Relaxed crystal structures

SrHgTl (P63mc), relaxed in r2SCAN:
{"group": "P6_3mc", "cell": {"a": 5.101, "c": 7.942}, "sites": [["Sr", "2a", 0, 0, 0], ["Hg", "2b", "1/3", "2/3", 0.2684], ["Tl", "2b", "1/3", "2/3", 0.7356]]}

SrHgBi (P-6m2), relaxed in r2SCAN:
{"group": "P-6m2", "cell": {"a": 5.055, "c": 4.557}, "sites": [["Sr", "1a", 0, 0, 0], ["Hg", "1d", "1/3", "2/3", 0.5], ["Bi", "1f", "2/3", "1/3", 0.5]]}

SrHgBi (P63mc), relaxed in r2SCAN:
{"group": "P6_3mc", "cell": {"a": 4.92, "c": 9.541}, "sites": [["Sr", "2a", 0, 0, 0], ["Hg", "2b", "1/3", "2/3", 0.3298], ["Bi", "2b", "1/3", "2/3", 0.7129]]}

SrHg2Tl (Fm-3m), relaxed in r2SCAN:
{"group": "Fm-3m", "cell": {"a": 7.63}, "sites": [["Sr", "4a", 0, 0, 0], ["Tl", "4b", 0.5, 0.5, 0.5], ["Hg", "8c", 0.25, 0.25, 0.25]]}

Sr2Hg4TlSn (P4/mmm), relaxed in r2SCAN:
{"group": "P4/mmm", "cell": {"a": 5.28, "c": 7.872}, "sites": [["Sn", "1a", 0, 0, 0], ["Tl", "1d", 0.5, 0.5, 0.5], ["Sr", "1b", 0, 0, 0.5], ["Sr", "1c", 0.5, 0.5, 0], ["Hg", "4i", 0, 0.5, 0.2501]]}

SrHgZn (P63/mmc), relaxed in r2SCAN:
{"group": "P6_3/mmc", "cell": {"a": 4.724, "c": 8.294}, "sites": [["Sr", "2a", 0, 0, 0], ["Hg", "2c", "1/3", "2/3", 0.25], ["Zn", "2d", "1/3", "2/3", 0.75]]}
